Relaxed point defects in SnMgSe3 (Fddd)

Each is one defect in a periodic cell, named by the atoms that it adds and removes. Nearby atoms may have rearranged, and its site needn't be the most stable one. Unless it was free, the lattice is the bulk crystal's, which may come from another functional.

One interstitial Ag atom (AgMg4Se12Sn4), relaxed in r2SCAN+rVV10 with the lattice free:
21
Lattice="-5.4823 -3.9068 0 0 7.8136 0 0.0001 -19.5339 -11.7032" pbc="T T T"
Sn -5.481 -15.628 -9.917
Se -2.764 -15.607 -9.864
Se -2.715 -11.742 -9.864
Ag -5.481 -19.535 -9.765
Se -5.424 -13.681 -7.815
Sn -2.739 -13.674 -7.788
Se -0.055 -5.854 -7.815
Se -2.723 -11.72 -5.921
Mg -5.481 -7.814 -5.923
Se -2.756 -7.816 -5.921
Mg -5.481 -11.721 -5.826
Se -5.403 -5.853 -3.989
Sn -2.739 -5.861 -4.036
Se -0.075 -5.869 -3.989
Sn -5.481 -3.907 -2.025
Se -2.806 -3.914 -2.024
Se -2.673 0.005 -2.024
Mg -2.74 1.953 -0.192
Se -5.479 1.92 -0.103
Se 0 1.986 -0.103
Mg -2.739 -1.954 -0.039
